Relaxed structures: amorphous SiO2/HfO2 with an oxide layer of 75% Pm and 25% Ga

Each slab has the added oxide between SiO2 below and HfO2 above. Learned potentials melted, quenched and relaxed it. DFT then relaxed only its middle, for up to 12 steps.

A slab (Ga2Hf24O108Pm6Si24), relaxed in r2SCAN:
164
Lattice="10.5 0 0 0 10.5 0 0 0 29" pbc="T T F"
O 8.038 7.598 5.205
O 9.515 9.741 5.228
O 1.297 8.131 5.291
O 1.614 5.299 5.408
O 1.598 0.231 5.455
O 8.597 4.931 5.591
O 2.584 2.646 5.705
O 6.602 9.758 5.684
Si 8.099 9.102 5.835
Si 0.568 9.525 5.788
Si 1.216 6.733 6.131
O 4.185 0.449 6.166
O 0.085 3.268 6.203
Si 1.607 3.85 6.213
Si 8.619 6.443 6.169
Si 2.69 1.112 6.288
O 10.165 6.702 6.571
Si 9.147 3.828 6.666
O 7.977 2.748 6.832
Si 5.559 10.349 6.824
O 8.351 9.051 7.447
O 0.426 9.484 7.414
O 7.773 6.522 7.542
O 2.138 6.81 7.466
O 6.371 1.012 7.571
O 2.039 4.202 7.731
O 2.243 1.185 7.857
O 9.152 0.88 8.032
Si 7.746 1.691 8.028
O 5.19 9.317 8.056
O 9.245 4.48 8.175
Si 9.56 9.828 8.202
Si 2.451 5.575 8.479
Si 8.066 5.465 8.722
O 4.051 5.562 8.725
O 6.657 4.666 8.802
Si 2.456 0.925 9.397
O 7.572 2.191 9.545
Si 5.347 5.224 9.596
Si 4.733 9.564 9.598
O 1.557 10.129 9.617
O 4.028 0.557 9.687
O 9.62 9.261 9.704
O 1.901 5.709 10.056
O 8.591 5.806 10.182
O 3.621 8.541 10.197
O 1.722 2.075 10.298
O 5.868 6.56 10.376
O 6.057 9.251 10.531
O 4.846 4.083 10.633
Si 0.379 9.674 10.609
Si 8.051 2.091 11.09
O 9.594 2.724 11.192
Si 6.42 7.797 11.255
Si 0.5 1.943 11.424
O 1.129 8.523 11.389
O 0.044 0.402 11.555
O 8.028 7.755 11.582
Si 2.741 8.694 11.573
Si 1.672 5.98 11.7
Si 8.96 6.369 11.656
O 7.79 0.728 11.812
O 0.068 6.274 11.77
O 7.053 3.206 11.866
Si 5.374 3.36 11.965
O 4.647 1.957 12.231
O 2.852 7.169 12.224
O 3.122 10.079 12.316
O 5.663 7.865 12.681
Ga 3.002 1.394 12.832
O 1.321 2.27 12.768
O 2.076 4.96 12.896
O 8.389 5.582 12.955
O 5.397 4.387 13.218
Pm 6.501 10.155 13.337
O 10.202 8.165 13.806
Hf 7.47 3.973 13.945
Pm 4.452 6.368 13.893
O 9.667 0.213 14.392
O 9.294 3.348 14.501
O 3.039 1.9 14.622
O 7.069 2.018 14.618
Pm 1.047 3.734 14.729
Si 0.106 9.401 14.72
O 7.446 8.886 14.887
O 1.685 9.787 14.861
O 4.747 9.761 14.857
Pm 8.798 7.034 15.133
O 6.999 5.367 15.243
Hf 8.838 1.527 15.517
Hf 3.263 0.267 15.62
O 0.249 5.616 15.938
O 4.911 7.015 15.993
O 0.206 2.059 16.236
O 4.643 4.097 16.305
O 10.207 8.893 16.256
Pm 6.159 9.152 16.681
O 4.905 0.852 16.941
Hf 5.823 5.58 16.983
O 7.934 0.581 17.142
Ga 5.432 2.626 17.101
O 7.396 7.13 17.352
O 2.21 0.298 17.458
O 6.976 3.679 17.495
O 2.132 7.366 17.55
O 1.716 3.883 17.717
Hf 0.719 5.773 17.83
Hf 0.933 9.057 17.862
Hf 0.805 1.902 18.106
O 9.439 5.249 18.593
O 10.24 7.601 18.606
O 4.674 8.797 18.587
O 10.382 0.081 18.694
O 4.438 5.652 18.663
O 4.6 2.659 18.801
O 9.576 2.439 18.889
Pm 3.885 0.425 19.118
Hf 8.45 0.508 19.084
Hf 8.101 3.82 19.147
Hf 8.353 7.185 19.104
Hf 3.405 7.399 19.141
Hf 3.218 3.999 19.152
O 7.623 9.134 19.468
O 2.125 9.041 19.635
O 7.197 2.002 19.708
O 2.116 2.161 19.659
O 7.161 5.607 19.692
O 1.979 5.684 19.655
O 3.227 0.363 21.299
O 8.477 0.362 21.303
O 3.225 3.862 21.301
O 8.477 3.862 21.305
O 3.227 7.362 21.297
O 8.479 7.361 21.303
O 0.699 0.362 21.491
O 5.949 0.362 21.495
O 0.697 3.863 21.495
O 5.947 3.86 21.495
O 0.698 7.363 21.494
O 5.951 7.361 21.494
Hf 1.813 2.114 21.782
Hf 7.065 2.112 21.787
Hf 1.812 5.614 21.781
Hf 7.064 5.61 21.785
Hf 1.814 9.112 21.78
Hf 7.065 9.112 21.785
Hf 4.477 0.36 22.885
Hf 9.73 0.361 22.886
Hf 4.476 3.86 22.885
Hf 9.727 3.861 22.889
Hf 4.478 7.361 22.882
Hf 9.728 7.362 22.887
O 0.375 2.11 23.309
O 3.182 2.114 23.257
O 5.624 2.111 23.312
O 8.434 2.114 23.262
O 0.374 5.612 23.31
O 3.181 5.617 23.256
O 5.622 5.61 23.307
O 8.432 5.613 23.261
O 0.376 9.112 23.308
O 3.183 9.115 23.255
O 5.624 9.11 23.308
O 8.433 9.115 23.26

A slab (Ga2Hf24O108Pm6Si24), relaxed in r2SCAN:
164
Lattice="10.5 0 0 0 10.5 0 0 0 29" pbc="T T F"
O 3.55 8.438 5.109
O 6.117 7.909 5.171
O 8.722 7.001 5.342
O 0.806 8.001 5.304
O 2.307 5.9 5.551
Si 2.321 7.546 5.732
O 5.354 0.035 5.769
O 6.654 5.325 5.812
Si 4.986 8.916 5.796
Si 7.18 6.887 5.902
O 6.625 2.439 6.173
Si 10.06 7.42 6.208
O 7.717 10.283 6.637
Si 6.469 0.862 6.694
O 0.992 3.598 6.745
Si 6.401 3.985 6.754
Si 1.484 5.181 6.799
O 0.138 6.085 6.969
O 4.889 4.062 7.324
O 2.421 7.739 7.346
O 9.618 8.591 7.26
O 7.299 7.582 7.387
O 4.834 8.659 7.402
Si 8.091 9.01 7.625
O 7.447 4.266 7.954
O 2.571 5.163 8.025
Si 1.266 2.675 8.079
O 0.709 1.144 8.192
Si 3.432 8.661 8.197
O 2.777 10.134 8.189
O 6.251 1.048 8.318
O 2.889 2.609 8.271
Si 3.678 4.028 8.391
Si 1.563 0.121 9.069
O 7.799 9.518 9.149
Si 7.795 5.004 9.406
O 9.398 5.383 9.482
Si 6.692 0.192 9.624
O 0.754 9.315 9.574
O 0.853 3.099 9.681
O 6.87 6.251 9.723
O 3.172 8.165 9.746
O 4.182 4.29 9.877
O 2.234 0.939 10.307
Si 1.672 8.261 10.441
O 7.417 1.323 10.499
O 1 6.82 10.518
O 5.647 9.877 10.498
O 7.616 3.944 10.708
Si 10.161 5.918 10.856
Si 1.483 2.254 10.954
Pm 7.083 7.877 11.21
Si 6.997 2.608 11.368
Si 4.12 3.826 11.42
O 5.384 2.797 11.585
O 9.081 6.861 11.63
O 2.666 3.09 11.731
O 1.836 9.139 11.835
O 10.448 4.724 11.899
O 0.523 1.359 12.031
O 4.886 7.759 12.17
O 4.216 5.096 12.385
Pm 4.375 9.941 12.521
Si 1.219 10.439 12.707
O 7.809 2.305 12.771
O 6.652 6.108 12.815
O 8.099 9.822 12.9
Si 5.067 6.38 13.004
Pm 8.583 5.036 13.156
O 2.554 0.656 13.28
O 5.911 0.713 13.414
Si 7.507 0.733 13.433
O 0.469 9.72 13.945
O 4.589 6.53 14.511
O 9.294 6.71 14.706
Pm 1.787 2.329 14.769
O 8.305 0.888 14.909
O 3.751 9.336 14.916
O 3.877 3.034 15.043
O 9.354 4.016 15.128
Pm 8.691 8.919 15.151
O 6.404 8.983 15.196
Ga 1.906 9.312 15.312
O 6.516 3.108 15.499
Ga 10.371 5.651 15.68
O 1.363 4.477 15.81
Si 5.089 9.644 15.838
Si 5.113 2.377 15.904
Pm 3.579 5.301 15.902
O 1.412 7.651 15.942
O 1.538 0.525 15.959
O 5.125 0.782 16.048
Hf 8.447 2.538 16.013
O 10.091 2.275 17.326
O 4.8 3.024 17.404
O 4.948 9.011 17.359
O 10.325 5.895 17.543
O 7.828 8.921 17.514
O 5.057 5.899 17.626
O 10.353 9.418 17.569
O 2.208 2.45 17.763
O 7.565 2.666 17.807
O 2.375 5.866 17.846
O 7.568 5.873 17.787
O 2.368 9.424 17.88
Hf 1.107 0.607 17.99
Hf 6.376 7.62 18.049
Hf 1.117 7.736 18.012
Hf 1.095 4.148 18.069
Hf 6.308 4.254 18.226
O 4.804 0.74 19.196
Hf 8.911 9.423 19.174
Hf 8.885 2.254 19.314
Hf 3.724 2.377 19.253
Hf 8.982 5.908 19.27
Hf 3.852 9.518 19.254
O 10.158 0.668 19.406
O 10.072 4.092 19.356
Hf 3.742 5.98 19.359
O 10.097 7.636 19.408
O 4.926 7.705 19.506
O 4.873 4.181 19.617
O 7.703 0.61 19.732
O 2.339 0.711 19.714
O 2.313 4.178 19.719
O 2.358 7.612 19.717
O 7.574 7.648 19.729
O 7.589 4.215 19.794
O 3.504 2.418 21.395
O 8.753 2.416 21.394
O 3.505 5.907 21.394
O 8.754 5.913 21.393
O 3.507 9.408 21.389
O 8.76 9.41 21.393
O 0.974 2.411 21.584
O 6.225 2.413 21.588
O 0.975 5.91 21.585
O 6.226 5.911 21.59
O 0.98 9.411 21.592
O 6.23 9.409 21.582
Hf 2.091 0.662 21.874
Hf 7.343 0.663 21.87
Hf 2.095 4.162 21.876
Hf 7.343 4.162 21.876
Hf 2.094 7.66 21.872
Hf 7.346 7.66 21.875
Hf 4.756 2.411 22.98
Hf 10.005 2.411 22.979
Hf 4.757 5.909 22.982
Hf 10.008 5.91 22.979
Hf 4.759 9.408 22.974
Hf 10.007 9.41 22.981
O 3.46 0.663 23.345
O 8.707 0.665 23.346
O 3.463 7.661 23.344
O 0.65 0.662 23.403
O 5.901 0.658 23.395
O 0.655 4.159 23.402
O 3.461 4.168 23.354
O 5.905 4.158 23.405
O 8.712 4.168 23.352
O 0.656 7.658 23.401
O 5.906 7.662 23.402
O 8.714 7.663 23.351

A slab (Ga2Hf24O108Pm6Si24), relaxed in r2SCAN:
164
Lattice="10.5 0 0 0 10.5 0 0 0 29" pbc="T T F"
O 10.174 3.996 5.149
O 0.719 6.55 5.217
O 10.313 9.225 5.309
O 9.475 1.37 5.54
O 7.575 3.194 5.451
O 2.319 4.42 5.527
O 6.128 1.006 5.627
O 4.923 3.544 5.801
Si 0.816 5 5.781
Si 9.132 2.937 5.857
Si 0.765 8.012 5.92
O 2.261 8.677 5.981
Si 6.217 2.586 6.128
O 4.152 6.164 6.069
Si 10.264 0.127 6.194
O 5.412 8.695 6.204
Si 3.755 4.588 6.3
O 3.888 0.28 6.38
O 1.303 0.606 6.41
Si 5.433 10.312 6.521
Si 2.505 10.096 6.783
Si 4.936 7.294 6.946
O 0.504 5.069 7.379
O 6.242 6.45 7.393
O 9.269 3.171 7.461
O 0.287 7.834 7.465
O 9.679 10.195 7.657
O 6.409 2.52 7.753
O 8.171 8.088 7.814
O 3.454 4.271 7.864
O 6.099 10.469 8.004
Si 9.75 4.507 8.246
Si 9.619 8.668 8.214
O 4.032 7.667 8.25
O 8.523 5.543 8.373
Si 7.463 6.754 8.386
O 2.544 9.824 8.375
Si 6.594 1.3 8.814
Si 3.286 8.715 9.265
O 8.078 1.046 9.433
Si 2.949 4.243 9.385
O 2.039 2.908 9.63
O 10.181 4.069 9.736
O 1.973 5.485 9.765
O 9.485 8.603 9.838
O 7.067 6.732 9.945
O 1.995 8.09 9.989
O 5.675 1.734 10.086
O 4.246 4.409 10.381
O 4.294 9.315 10.36
Si 0.657 3.022 10.518
O 6.85 9.326 10.617
O 10.254 1.678 10.691
Si 1.974 6.718 10.815
Si 8.757 1.16 10.912
Si 8.368 8.912 10.995
Si 7.477 6.271 11.462
O 3.48 6.682 11.468
Si 5.448 9.345 11.507
Si 4.475 5.42 11.632
Si 6.008 1.704 11.679
O 9.023 10.224 11.724
O 7.636 1.919 11.831
O 0.723 6.827 11.793
O 8.592 5.205 11.913
O 1.108 3.387 11.996
O 6.027 5.746 11.965
O 8.197 7.668 12.022
O 5.459 0.302 12.239
O 5.231 2.779 12.572
O 5.314 8.313 12.695
Ga 10.033 5.881 12.796
O 3.945 4.878 13.064
Si 4.368 3.473 13.749
Ga 1.198 3.19 13.8
O 0.66 4.949 13.945
Pm 0.469 9.219 13.986
O 2.223 7.841 14.247
O 2.987 2.783 14.299
O 9.824 7.066 14.28
Pm 4.431 7.435 14.563
O 0.213 2.248 14.969
O 5.227 3.644 15.083
Hf 1.399 6.276 15.263
O 1.824 10.473 15.284
O 3.272 5.752 15.467
O 9.587 10.166 15.493
O 6.351 0.695 15.58
O 7.932 5.059 15.705
O 7.276 8.044 15.922
Hf 8.747 6.737 16.028
Pm 4.041 0.412 16.185
Pm 7.081 2.988 16.228
Hf 0.518 1.01 16.429
Hf 7.736 10.046 16.404
O 0.339 7.505 16.536
O 4.372 8.683 16.538
O 1.146 4.676 16.569
Pm 3.437 3.892 16.735
O 2.444 1.71 17.202
O 8.488 1.402 17.317
O 5.159 2.411 17.52
O 4.532 5.955 17.869
O 9.048 9.118 17.895
O 9.297 5.925 17.963
O 6.485 9.583 18.119
O 0.138 2.532 18.234
Hf 5.304 7.854 18.175
O 1.208 9.994 18.27
Hf 0.534 4.632 18.399
Hf 0.349 8.232 18.422
O 7.32 3.774 18.837
O 1.514 6.495 18.931
O 2.345 3.999 18.976
Hf 8.817 2.201 19.227
O 7.01 7.287 19.195
Hf 5.579 2.352 19.448
Pm 1.984 1.417 19.453
Hf 8.066 5.629 19.49
Hf 3.375 5.762 19.511
Hf 8.002 9.477 19.53
O 7.131 1.049 19.643
O 4.241 0.965 19.872
O 4.267 7.633 19.86
O 9.624 0.512 19.985
O 4.678 4.158 20.032
O 9.624 4.194 19.967
O 9.547 7.79 19.995
O 3.066 2.405 21.605
O 8.317 2.407 21.61
O 3.058 5.891 21.608
O 8.308 5.891 21.61
O 3.065 9.395 21.607
O 8.317 9.394 21.608
O 0.341 2.397 21.8
O 5.591 2.4 21.802
O 0.334 5.893 21.804
O 5.584 5.899 21.809
O 0.341 9.391 21.796
O 5.587 9.396 21.803
Hf 4.476 0.649 22.091
Hf 9.727 0.643 22.09
Hf 4.47 4.147 22.095
Hf 9.717 4.143 22.096
Hf 4.47 7.646 22.095
Hf 9.722 7.642 22.092
Hf 1.808 2.396 23.188
Hf 7.059 2.399 23.192
Hf 1.803 5.891 23.192
Hf 7.054 5.896 23.195
Hf 1.807 9.392 23.188
Hf 7.057 9.396 23.189
O 0.66 0.642 23.615
O 3.098 0.648 23.556
O 5.91 0.647 23.618
O 8.35 0.648 23.556
O 0.653 4.143 23.622
O 3.094 4.145 23.566
O 5.903 4.147 23.624
O 8.344 4.147 23.571
O 0.656 7.644 23.62
O 3.095 7.644 23.563
O 8.347 7.644 23.561
O 5.906 7.651 23.625

A slab (Ga2Hf24O108Pm6Si24), relaxed in r2SCAN:
164
Lattice="10.5 0 0 0 10.5 0 0 0 29" pbc="T T F"
O 3.506 0.895 5.08
O 6.03 0.002 5.208
O 0.724 1.404 5.231
O 8.492 1.073 5.309
O 3.828 8.836 5.519
Si 4.524 10.298 5.744
Si 2.151 1.126 5.963
Si 9.848 1.529 6.088
O 7.426 4.479 6.137
O 1.508 7.546 6.081
Si 7.138 0.727 6.153
O 4.62 3.964 6.193
O 1.972 4.996 6.29
O 9.909 5.659 6.371
O 9.697 3.078 6.495
Si 2.565 8.672 6.564
O 6.497 2.115 6.724
O 1.912 10.171 6.685
Si 6.124 3.7 6.796
Si 8.919 4.444 6.843
Si 0.924 6.165 6.755
O 2.488 2.455 6.859
Si 3.104 3.962 6.86
O 7.571 10.186 7.337
O 4.598 0.019 7.382
O 9.974 0.565 7.401
O 3.237 8.404 8.038
Si 8.942 10.105 8.219
O 6.092 4.233 8.339
O 3.309 4.565 8.325
O 0.801 6.593 8.324
O 8.658 4.427 8.461
O 9.435 8.549 8.454
Si 4.135 9.627 8.666
O 0.59 4.124 9.343
Si 10.401 7.539 9.259
O 5.281 8.873 9.485
Si 2.173 4.482 9.602
O 3.258 0.037 9.692
O 8.85 0.269 9.701
Si 6.785 3.803 9.798
O 7.085 2.166 9.91
Si 9.538 4.787 9.983
O 9.536 6.454 10.06
O 1.046 8.287 10.176
O 2.207 5.878 10.37
O 8.031 4.417 10.658
Si 7.918 1.064 10.753
O 2.843 3.508 10.779
O 5.51 4.168 10.814
O 4.715 1.738 11.05
Si 4.929 8.45 11.006
Si 1.987 7.284 11.058
Si 3.694 0.511 11.181
O 3.55 7.662 11.301
Si 4.337 3.263 11.392
O 6.343 7.822 11.474
O 7.075 10.399 11.52
O 10.29 4.631 11.615
O 4.554 9.804 11.845
O 8.761 1.753 12.013
O 2.509 0.903 12.208
Si 7.247 8.963 12.276
O 1.039 7.085 12.385
Si 0.179 5.718 12.743
O 8.736 8.587 12.66
O 4.278 3.296 13.065
Pm 0.911 2.576 13.31
Si 8.331 1.88 13.617
O 1.279 4.854 13.632
O 6.34 8.845 13.664
O 6.716 2.188 13.809
O 9.471 6.131 13.793
Ga 2.819 0.138 13.956
O 2.877 8.851 14.069
Si 5.125 2.392 14.179
O 9.315 3 14.245
O 4.89 6.308 14.185
Ga 4.459 8.083 14.234
O 8.579 0.439 14.334
Pm 10.177 9.112 14.329
O 1.072 0.511 14.375
O 4.517 0.886 14.38
Pm 7.122 6.782 14.722
Pm 3.265 5.051 15.298
Pm 6.733 10.21 15.534
O 1.549 3.244 15.579
O 4.98 3.208 15.555
Pm 10.421 4.995 15.573
O 1.551 6.668 15.715
O 8.418 8.384 15.65
O 5.357 8.36 15.81
O 6.938 6.58 17.181
O 6.872 1.329 17.252
O 3.591 6.49 17.274
O 10.496 9.035 17.321
O 3.341 1.397 17.355
O 10.278 1.365 17.407
O 3.346 3.929 17.441
O 10.119 6.487 17.357
O 6.936 3.814 17.502
O 10.197 3.851 17.525
Hf 1.646 7.688 17.473
O 3.288 9.012 17.512
Hf 1.591 2.538 17.601
O 6.869 9.171 17.632
Hf 5.065 2.629 17.653
Hf 8.619 7.861 17.733
Hf 5.086 7.862 17.768
Hf 8.588 2.504 17.893
Hf 6.873 5.239 18.936
Hf 10.424 10.396 18.917
Hf 3.291 10.468 18.937
Hf 3.393 5.236 18.973
Hf 10.308 5.235 19.021
O 1.612 6.341 18.984
Hf 6.801 0.048 19.064
O 1.591 1.101 19.134
O 5.099 1.145 19.112
O 5.181 6.367 19.205
O 8.538 6.378 19.245
O 8.559 1.103 19.285
O 1.581 3.822 19.345
O 5.077 3.827 19.361
O 1.568 9.086 19.423
O 5.074 9.12 19.434
O 8.714 9.077 19.389
O 8.607 3.823 19.468
O 3.339 4.978 21.086
O 6.844 4.977 21.082
O 10.354 4.978 21.086
O 3.348 10.227 21.094
O 6.851 10.228 21.095
O 10.353 10.229 21.09
O 3.351 2.451 21.287
O 6.855 2.452 21.284
O 10.353 2.451 21.288
O 3.347 7.702 21.287
O 6.848 7.702 21.278
O 10.347 7.703 21.281
Hf 1.601 3.569 21.574
Hf 5.101 3.567 21.568
Hf 8.604 3.566 21.571
Hf 1.597 8.819 21.575
Hf 5.098 8.819 21.578
Hf 8.599 8.819 21.574
Hf 3.352 0.982 22.677
Hf 6.854 0.984 22.677
Hf 10.353 0.98 22.678
Hf 3.344 6.229 22.671
Hf 6.846 6.232 22.667
Hf 10.347 6.233 22.671
O 1.598 4.939 23.048
O 5.094 4.938 23.037
O 8.598 4.941 23.038
O 1.6 10.188 23.049
O 8.606 10.189 23.047
O 1.604 2.131 23.105
O 5.105 2.131 23.097
O 8.602 2.132 23.104
O 1.593 7.382 23.101
O 5.099 7.379 23.099
O 8.594 7.381 23.098
O 5.101 10.189 23.051

A slab (Ga2Hf24O108Pm6Si24), relaxed in r2SCAN:
164
Lattice="10.5 0 0 0 10.5 0 0 0 29" pbc="T T F"
O 4.682 3.587 5.186
O 3.889 1.062 5.27
O 7.399 4.626 5.298
O 5.248 6.187 5.263
O 4.439 8.883 5.36
O 2.062 2.992 5.622
O 0.279 1.008 5.702
Si 5.783 4.693 5.681
Si 3.622 2.554 5.909
O 9.86 3.636 5.874
O 9.553 6.292 6.032
O 8.658 9.953 5.959
Si 5.192 7.603 6.058
Si 4.602 10.347 6.067
O 6.201 0.14 6.235
Si 0.587 2.57 6.194
Si 8.778 4.847 6.198
O 6.732 8.081 6.335
O 0.325 8.695 6.469
Si 10.162 10.208 6.5
Si 7.301 9.563 6.737
Si 10.303 7.266 7.123
O 5.727 4.439 7.274
O 4.367 7.405 7.428
O 3.867 2.398 7.528
O 4.069 10.345 7.612
O 8.222 4.952 7.745
O 1.017 6.368 7.739
O 0.714 2.523 7.81
O 10.142 0.188 8.054
O 7.586 9.566 8.34
Si 6.739 4.906 8.431
O 9.318 7.638 8.367
Si 4.22 1.172 8.554
Si 10.347 1.604 8.821
Si 4.479 6.776 8.902
O 5.952 6.133 9.028
O 8.929 2.341 9.071
O 5.684 1.254 9.244
O 3.221 5.807 9.164
Si 1.659 6.277 9.228
Si 8.405 8.579 9.329
O 3.119 1.393 9.719
O 6.919 3.91 9.686
O 1.744 7.819 9.775
O 0.823 5.214 10.105
O 4.717 7.925 10.06
O 0.327 1.116 10.32
Si 8.143 3.062 10.288
O 7.402 7.766 10.311
O 9.242 9.512 10.315
Si 6.085 0.993 10.804
Si 6.016 8.328 10.994
O 6.322 9.931 11.035
O 9.177 3.959 11.143
Si 2.176 8.572 11.138
O 3.197 9.808 11.077
O 7.391 1.906 11.209
Si 10.221 10.385 11.226
Si 3.29 0.911 11.267
Si 10.395 5.045 11.452
O 4.795 1.379 11.726
O 0.789 9.231 11.728
O 9.926 6.498 11.897
O 2.725 7.459 12.17
O 2.226 1.469 12.313
O 5.811 7.864 12.52
O 9.502 0.239 12.605
O 0.758 4.385 12.658
Ga 1.766 2.95 13.186
Pm 9.706 7.996 13.428
O 7.84 6.471 13.674
Si 2.673 7.89 13.742
O 2.56 9.467 13.888
O 3.001 3.893 14.144
Pm 8.9 1.694 14.242
O 1.315 7.194 14.345
Hf 6.166 7.481 14.444
O 8.506 3.906 14.524
O 0.606 2.365 14.578
O 3.99 7.418 14.599
O 7.528 8.879 14.742
Si 8.22 5.419 14.872
Pm 1.158 4.99 15.18
Pm 1.683 0.367 15.287
O 9.943 10.171 15.433
O 9.539 6.144 15.59
O 6.751 5.644 15.664
O 7.234 1.291 15.833
Pm 4.458 3.866 15.785
O 3.39 1.847 16.124
Ga 8.522 9.33 16.188
O 3.06 5.546 16.301
O 5.514 7.674 16.576
Hf 3.383 7.509 16.746
O 2.801 9.554 16.942
O 1.299 7.362 17.366
O 8.393 7.844 17.359
O 0.668 4.652 17.534
Hf 6.74 1.126 17.664
Hf 6.609 6.418 17.729
O 1.259 0.84 17.794
O 5.105 5.124 17.809
Hf 10.066 6.46 17.79
O 5.172 10.336 17.788
O 8.455 10.329 17.812
Hf 3.443 1.045 17.9
O 8.321 5.277 17.902
O 5.268 2.446 18.114
O 8.185 2.381 18.405
Hf 9.979 1.231 18.473
O 3.725 7.801 18.758
O 2.95 2.787 18.972
Pm 1.558 8.982 19.034
Hf 1.442 4.09 19.31
O 6.643 7.776 19.321
O 10.017 7.83 19.328
Hf 4.731 3.999 19.371
Hf 8.56 4.042 19.436
Hf 8.363 8.93 19.388
Hf 5.037 9.143 19.417
O 10.382 2.763 19.603
O 10.191 5.296 19.83
O 3.363 10.401 19.795
O 6.671 4.82 19.874
O 3.126 5.16 19.886
O 6.781 10.4 19.853
O 10.057 10.39 19.86
O 1.446 3.959 21.514
O 4.944 3.959 21.514
O 8.44 3.961 21.517
O 1.455 9.21 21.51
O 4.956 9.209 21.515
O 8.451 9.211 21.511
O 1.448 1.239 21.704
O 4.949 1.238 21.711
O 8.448 1.242 21.708
O 1.449 6.488 21.708
O 4.951 6.489 21.71
O 8.45 6.489 21.709
Hf 3.198 0.125 21.994
Hf 6.699 0.125 21.997
Hf 10.198 0.126 21.99
Hf 3.199 5.375 21.995
Hf 6.698 5.374 21.998
Hf 10.198 5.375 21.997
Hf 1.446 2.71 23.097
Hf 4.945 2.713 23.099
Hf 8.445 2.711 23.101
Hf 1.452 7.963 23.096
Hf 4.953 7.962 23.1
Hf 8.452 7.962 23.098
O 3.193 1.567 23.52
O 6.697 1.564 23.525
O 10.198 1.564 23.521
O 3.194 4.01 23.471
O 6.689 4.007 23.474
O 10.191 4.007 23.471
O 3.201 6.819 23.52
O 6.703 6.815 23.525
O 10.202 6.816 23.524
O 3.203 9.261 23.471
O 6.704 9.258 23.473
O 10.201 9.258 23.463

A slab (Ga2Hf24O108Pm6Si24), relaxed in r2SCAN:
164
Lattice="10.5 0 0 0 10.5 0 0 0 29" pbc="T T F"
O 6.951 3.549 5.088
O 6.337 0.711 5.158
O 8.089 6.135 5.414
O 4.456 2.57 5.459
O 9.718 8.455 5.471
Si 6.037 2.273 5.6
O 7.079 8.586 5.64
O 1.895 8.942 5.622
O 0.237 0.528 5.765
Si 8.378 7.651 6.006
O 2.039 2.406 6.095
Si 7.242 4.876 6.061
O 3.613 6.975 6.15
Si 0.393 9.435 6.064
O 4.548 9.423 6.13
Si 6.135 9.835 6.08
O 5.799 5.492 6.454
Si 3.227 8.515 6.477
O 9.952 2.892 6.586
Si 0.662 1.818 6.671
Si 3.451 2.865 6.715
O 3.433 4.455 6.997
Si 4.321 5.8 7.02
O 6.229 2.314 7.197
O 8.01 4.345 7.405
O 8.595 7.397 7.593
O 6.647 10.227 7.577
O 0.296 9.447 7.677
Si 8.977 3.139 7.869
O 3.767 2.085 8.132
O 2.76 8.645 8.051
Si 6.831 1.205 8.198
O 0.946 1.65 8.282
O 8.358 1.677 8.3
O 4.397 6.359 8.517
Si 1.286 8.733 8.739
O 0.512 7.299 8.916
Si 9.351 7.603 9.032
O 9.866 3.514 9.182
O 5.914 1.288 9.507
Si 4.363 1.698 9.596
Si 0.617 2.559 9.61
O 9.238 9.112 9.592
O 1.804 3.609 10.004
O 8.559 6.646 10.1
Si 4.455 6.724 10.069
O 1.603 9.362 10.183
O 3.633 0.454 10.334
O 4.299 3.067 10.476
O 3.976 8.208 10.472
O 5.935 6.44 10.624
O 3.392 5.666 10.791
O 0.382 1.591 10.883
Si 3.082 4.024 10.902
Si 3.067 9.528 10.894
O 8.036 1.102 11.027
Ga 8.436 9.869 10.996
Si 7.361 7.03 11.139
O 7.231 8.604 11.441
Si 0.077 1.201 12.435
Si 7.795 1.761 12.493
O 2.808 3.97 12.476
O 2.88 9.424 12.473
O 9.984 10.083 12.465
O 7.662 6.341 12.595
O 6.961 3.099 12.69
O 9.346 2.049 13.032
Pm 2.158 6.466 12.989
O 0.298 7.647 13.165
O 7.14 0.513 13.347
O 1.408 1.385 13.327
Si 10.012 8.92 13.696
Si 7.647 7.083 14.051
O 8.449 8.517 14.118
Hf 2.353 3.096 14.291
O 1.352 4.933 14.334
O 6.041 7.209 14.396
Pm 6.681 4.167 14.577
O 3.355 7.54 14.566
Pm 2.536 10.014 14.577
O 3.568 1.478 14.926
O 0.17 9.596 15.016
Hf 6.544 0.15 15.133
O 8.242 6.024 15.058
Si 4.779 7.706 15.332
O 6.156 2.038 15.444
O 3.964 3.982 15.441
O 4.957 9.337 15.448
O 8.488 3.532 15.618
O 1.107 2.727 15.784
Pm 10.203 5.044 15.886
O 8.174 0.129 16.151
Hf 4.412 2.071 16.683
O 4.737 6.835 16.71
O 10.455 7.479 16.754
Hf 9.467 9.218 16.895
Hf 3.633 5.08 17.191
Pm 7.939 2.298 17.319
O 1.757 5.625 17.288
O 2.756 0.613 17.363
O 5.731 3.679 17.508
O 7.76 8.178 17.523
O 5.776 0.857 17.599
Hf 1.281 2.183 17.646
O 0.034 0.486 17.657
O 3.078 3.142 17.839
O 10.276 3.597 17.79
O 2.618 8.049 18.423
Hf 0.917 7 18.503
Ga 2.69 9.885 18.752
O 9.426 6.113 18.897
O 9.786 8.812 18.993
O 4.311 5.355 19.051
O 8.193 0.668 19.154
O 8.041 3.826 19.177
Hf 8.145 7.603 19.306
Hf 6.021 4.207 19.423
Pm 4.75 7.579 19.399
O 4.372 9.849 19.41
Hf 6.098 0.407 19.492
Hf 9.959 4.272 19.617
Hf 10.101 0.34 19.655
O 0.612 2.226 19.778
O 1.1 5.641 20.028
O 6.704 6.114 19.964
O 1.371 9.783 20.034
O 6.107 2.313 20.1
O 6.745 9.027 20.062
O 5.183 0.581 21.709
O 10.434 0.58 21.702
O 5.183 4.08 21.709
O 10.434 4.081 21.703
O 5.184 7.579 21.708
O 10.434 7.58 21.704
O 2.461 0.575 21.904
O 7.709 0.575 21.904
O 2.461 4.075 21.902
O 7.71 4.076 21.903
O 2.462 7.575 21.9
O 7.712 7.574 21.904
Hf 1.349 2.325 22.187
Hf 6.597 2.326 22.193
Hf 1.348 5.825 22.186
Hf 6.598 5.825 22.193
Hf 1.349 9.325 22.188
Hf 6.598 9.324 22.193
Hf 3.934 0.574 23.293
Hf 9.186 0.575 23.288
Hf 3.933 4.075 23.293
Hf 9.185 4.075 23.289
Hf 3.933 7.574 23.291
Hf 9.186 7.573 23.29
O 2.788 2.326 23.715
O 5.23 2.327 23.667
O 8.041 2.326 23.715
O 10.481 2.326 23.659
O 2.788 5.825 23.714
O 5.229 5.828 23.666
O 8.04 5.824 23.717
O 10.482 5.828 23.661
O 2.789 9.325 23.715
O 5.229 9.327 23.665
O 8.041 9.325 23.716
O 10.481 9.329 23.66
